Relaxed point defects in CsTmCdTe3 (Cmcm)

Each is one defect in a periodic cell, named by the atoms that it adds and removes. Nearby atoms may have rearranged, and its site needn't be the most stable one. Unless it was free, the lattice is the bulk crystal's, which may come from another functional.

One interstitial H atom (Cd8Cs8HTe24Tm8, charge +1), loosely relaxed in r2SCAN+rVV10:
49
Lattice="6.6798 8.3679 0 4.4532 0 11.6835 11.1331 -8.3679 0" pbc="T T T"
Te 6.682 2.045 0.443
Te 8.946 -6.257 0.465
Te 2.255 2.058 0.451
Te 11.141 2.07 0.516
Cs 11.215 -4.121 2.782
Cs 4.469 4.22 2.828
Te 4.445 -1.087 2.897
Te 8.873 -1.09 2.901
Te 13.46 -1.007 2.918
Te 17.852 -1.049 2.912
Cd 11.14 0.645 2.898
Cd 2.254 0.73 2.891
Cd 6.652 0.694 2.862
Cd 15.68 0.773 2.887
Cs 8.918 4.16 2.926
Cs 13.331 4.153 2.917
Te 13.402 -6.267 5.32
Te 6.603 2.107 5.284
Te 15.733 2.187 5.309
Te 11.139 1.843 5.41
Tm 4.413 -0.022 5.819
Tm 8.651 0.047 5.784
Tm 17.899 0.018 5.825
Tm 13.661 0.121 5.796
Te 11.179 -1.85 6.228
Te 6.644 -2.129 6.323
Te 15.642 -2.06 6.336
Te 8.906 6.285 6.331
H 11.203 -3.511 6.621
Te 8.859 1.016 8.719
Te 4.483 1.051 8.733
Te 13.414 1.07 8.74
Te 17.857 1.106 8.747
Cs 13.467 -4.185 8.822
Cd 6.649 -0.779 8.768
Cd 15.656 -0.684 8.767
Cd 20.058 -0.698 8.753
Cd 11.153 -0.626 8.807
Cs 11.102 4.128 8.777
Cs 6.716 4.17 8.787
Cs 15.574 4.178 8.848
Te 11.165 -2.087 11.146
Te 15.64 -2.04 11.187
Te 20.059 -2.047 11.177
Te 13.352 6.267 11.202
Tm 4.473 0.004 11.664
Tm 8.897 -0.031 11.664
Tm 13.389 -0.001 11.676
Tm 17.86 0.04 11.67

One interstitial H atom (Cd8Cs8HTe24Tm8, charge -1), loosely relaxed in r2SCAN+rVV10:
49
Lattice="6.6798 8.3679 0 4.4532 0 11.6835 11.1331 -8.3679 0" pbc="T T T"
Tm 8.89 -0.031 0.026
Tm 13.341 -0.02 0.006
Tm 17.793 -0.005 0
Tm 4.4 0.282 0.296
Te 1.935 2.205 0.392
Te 8.839 -6.324 0.511
Te 11.14 2.039 0.516
Te 6.857 2.134 0.472
H 4.341 1.442 1.943
Cd 2.461 0.845 2.833
Cs 4.476 4.197 2.803
Te 13.349 -1.093 2.934
Te 17.894 -1.016 2.921
Cd 6.528 0.686 2.875
Cd 11.114 0.672 2.942
Cd 15.606 0.656 2.93
Cs 13.392 4.143 2.928
Cs 11.08 -4.173 2.976
Te 4.451 -1.304 3.02
Te 8.866 -1.049 2.96
Cs 8.874 4.14 2.967
Te 13.378 -6.323 5.332
Te 6.635 2.032 5.319
Te 15.578 2.037 5.361
Te 11.135 2.056 5.364
Tm 4.437 -0.066 5.83
Tm 17.819 -0.021 5.812
Tm 8.879 0.021 5.9
Tm 13.343 -0.02 5.86
Te 15.568 -2.087 6.328
Te 6.689 -2.077 6.405
Te 11.102 -2.064 6.391
Te 8.865 6.252 6.357
Cs 17.771 -4.212 8.721
Te 4.407 1.035 8.731
Cs 13.325 -4.185 8.819
Cd 6.699 -0.667 8.82
Cd 11.086 -0.672 8.821
Cd 15.578 -0.723 8.761
Cd 20.005 -0.726 8.76
Te 8.896 1.125 8.809
Te 13.363 1.05 8.761
Te 17.794 1.06 8.757
Cs 11.163 4.197 8.815
Cs 15.577 4.193 8.86
Te 15.575 -2.088 11.194
Te 20.01 -2.09 11.179
Te 11.056 -1.978 11.261
Te 13.395 6.394 11.26

One interstitial H atom (Cd8Cs8HTe24Tm8, atomic moments summing to 0.6 μB), loosely relaxed in r2SCAN+rVV10:
49
Lattice="6.6798 8.3679 0 4.4532 0 11.6835 11.1331 -8.3679 0" pbc="T T T"
Tm 4.457 -0.012 0.034
Tm 8.912 -0.033 0.039
Tm 13.349 -0.016 0.046
Tm 6.647 8.29 0.036
Te 8.897 -6.332 0.537
Te 11.136 2.048 0.536
Te 2.05 2.098 0.539
Te 6.799 2.086 0.524
H 4.26 1.917 0.799
Cs 4.436 4.149 2.937
Cs 13.344 4.193 2.942
Cs 11.092 -4.163 2.999
Te 8.896 -1.07 2.971
Te 13.352 -1.084 2.968
Te 17.788 -1.099 2.971
Te 4.441 -1.023 2.957
Cd 2.173 0.689 2.967
Cd 6.69 0.723 2.952
Cd 11.13 0.692 2.96
Cd 15.574 0.692 2.964
Cs 8.926 4.2 2.968
Te 13.344 -6.303 5.388
Te 6.675 2.074 5.389
Te 11.131 2.06 5.386
Te 15.575 2.056 5.389
Tm 4.443 0.009 5.889
Tm 8.894 0.006 5.886
Tm 13.346 -0.008 5.887
Tm 17.795 -0.006 5.892
Te 6.664 -2.06 6.374
Te 11.109 -2.063 6.392
Te 15.564 -2.073 6.382
Te 8.893 6.304 6.376
Cs 13.351 -4.202 8.811
Cs 17.795 -4.193 8.776
Cd 6.674 -0.714 8.809
Cd 11.12 -0.701 8.817
Cd 15.576 -0.719 8.814
Cd 20.026 -0.716 8.808
Te 4.442 1.052 8.815
Te 8.891 1.076 8.816
Te 13.355 1.057 8.805
Te 17.802 1.057 8.807
Cs 11.132 4.169 8.781
Cs 15.581 4.166 8.802
Te 11.143 -2.087 11.229
Te 15.592 -2.094 11.233
Te 20.011 -2.113 11.217
Te 13.347 6.273 11.224

One interstitial H atom (Cd8Cs8HTe24Tm8, charge +1), relaxed in HSE06:
49
Lattice="6.6798 8.3679 0 4.4532 0 11.6835 11.1331 -8.3679 0" pbc="T T T"
Te 6.684 2.033 0.444
Te 8.944 -6.277 0.465
Te 2.256 2.045 0.458
Te 11.141 2.054 0.519
Cs 11.206 -4.128 2.76
Cs 4.469 4.219 2.824
Te 4.449 -1.101 2.898
Te 8.875 -1.098 2.904
Te 17.851 -1.065 2.91
Te 13.46 -1.028 2.92
Cd 11.146 0.62 2.9
Cd 2.255 0.706 2.892
Cd 6.652 0.677 2.861
Cd 15.681 0.748 2.884
Cs 8.917 4.168 2.916
Cs 13.339 4.164 2.906
Te 13.401 -6.281 5.315
Te 6.601 2.098 5.277
Te 15.738 2.166 5.305
Te 11.141 1.776 5.432
Tm 4.413 -0.016 5.82
Tm 8.64 0.043 5.789
Tm 17.899 0.017 5.825
Tm 13.672 0.111 5.797
Te 11.173 -1.831 6.221
Te 6.631 -2.111 6.331
Te 15.654 -2.05 6.343
Te 8.909 6.301 6.335
H 11.186 -3.466 6.621
Te 8.867 1.04 8.716
Te 4.482 1.069 8.733
Te 13.408 1.084 8.734
Te 17.854 1.122 8.745
Cs 13.474 -4.203 8.846
Cd 6.653 -0.748 8.767
Cd 15.654 -0.665 8.767
Cd 20.057 -0.674 8.753
Cd 11.151 -0.606 8.802
Cs 11.107 4.139 8.774
Cs 6.72 4.174 8.786
Cs 15.563 4.164 8.874
Te 11.164 -2.072 11.14
Te 15.637 -2.027 11.185
Te 20.06 -2.033 11.173
Te 13.357 6.288 11.195
Tm 4.474 0.005 11.663
Tm 8.902 -0.028 11.666
Tm 13.388 -0.001 11.674
Tm 17.858 0.037 11.668

One interstitial H atom (Cd8Cs8HTe24Tm8, atomic moments summing to 0.6 μB), loosely relaxed in HSE06:
49
Lattice="6.6798 8.3679 0 4.4532 0 11.6835 11.1331 -8.3679 0" pbc="T T T"
Tm 4.481 0.038 0.048
Tm 8.922 -0.021 0.043
Tm 13.359 -0.022 0.048
Tm 6.651 8.277 0.035
Te 8.925 -6.353 0.541
Te 11.161 2.031 0.54
Te 6.795 2.08 0.526
Te 2.082 2.094 0.569
H 4.063 1.792 1.071
Cd 6.679 0.702 2.939
Cs 13.351 4.19 2.947
Cs 11.09 -4.163 3.022
Te 8.898 -1.079 2.974
Te 13.353 -1.107 2.968
Te 17.777 -1.131 2.97
Te 4.437 -1.047 2.957
Cd 2.16 0.638 2.988
Cd 11.136 0.67 2.962
Cd 15.572 0.664 2.964
Cs 4.44 4.153 2.951
Cs 8.926 4.187 2.958
Te 13.339 -6.322 5.384
Te 15.584 2.038 5.38
Te 6.673 2.06 5.373
Te 11.14 2.053 5.378
Tm 4.448 0.008 5.885
Tm 8.897 0.016 5.884
Tm 13.349 -0.006 5.887
Tm 17.794 -0.016 5.893
Te 15.563 -2.064 6.382
Te 6.67 -2.038 6.381
Te 11.11 -2.039 6.4
Te 8.897 6.313 6.375
Cs 13.347 -4.198 8.813
Cs 17.792 -4.194 8.752
Cd 6.683 -0.673 8.806
Cd 11.117 -0.663 8.82
Cd 15.576 -0.704 8.81
Cd 20.027 -0.698 8.801
Te 4.439 1.069 8.82
Te 8.894 1.114 8.812
Te 13.364 1.073 8.803
Te 17.803 1.064 8.807
Cs 11.15 4.177 8.788
Cs 15.587 4.178 8.815
Te 15.605 -2.082 11.227
Te 20.021 -2.101 11.208
Te 11.147 -2.048 11.231
Te 13.381 6.321 11.224

One interstitial H atom (Cd8Cs8HTe24Tm8, charge -1), relaxed in HSE06:
49
Lattice="6.6798 8.3679 0 4.4532 0 11.6835 11.1331 -8.3679 0" pbc="T T T"
Tm 8.896 -0.036 0.023
Tm 13.339 -0.022 0.008
Tm 4.403 0.287 0.29
Te 1.933 2.182 0.396
Te 8.843 -6.34 0.517
Te 11.143 2.029 0.522
Te 6.864 2.118 0.481
H 4.342 1.435 1.954
Cd 2.437 0.819 2.834
Cs 4.47 4.194 2.795
Te 13.349 -1.114 2.937
Te 17.887 -1.037 2.922
Cd 15.604 0.631 2.929
Cd 6.543 0.665 2.878
Cd 11.119 0.654 2.942
Cs 13.386 4.144 2.928
Cs 11.085 -4.172 2.976
Te 4.448 -1.295 3.011
Te 8.875 -1.069 2.963
Cs 8.876 4.141 2.962
Te 13.374 -6.34 5.329
Te 6.634 2.017 5.318
Te 11.142 2.045 5.358
Te 15.581 2.023 5.352
Tm 4.435 -0.067 5.832
Tm 17.818 -0.022 5.812
Tm 8.882 0.024 5.898
Tm 13.345 -0.021 5.862
Te 15.568 -2.075 6.338
Te 6.691 -2.062 6.413
Te 11.099 -2.046 6.398
Te 8.863 6.264 6.358
Te 4.406 1.058 8.733
Cs 6.637 4.147 8.726
Cs 13.328 -4.184 8.821
Cd 15.575 -0.699 8.76
Cd 20.006 -0.704 8.761
Cd 6.699 -0.639 8.821
Cd 11.08 -0.643 8.822
Te 13.363 1.073 8.76
Te 17.792 1.076 8.758
Te 8.892 1.153 8.803
Cs 11.161 4.194 8.817
Cs 15.576 4.198 8.87
Te 15.584 -2.084 11.178
Te 20.003 -2.08 11.177
Te 11.051 -1.964 11.253
Te 13.405 6.408 11.253
Tm 22.244 -0.015 11.679
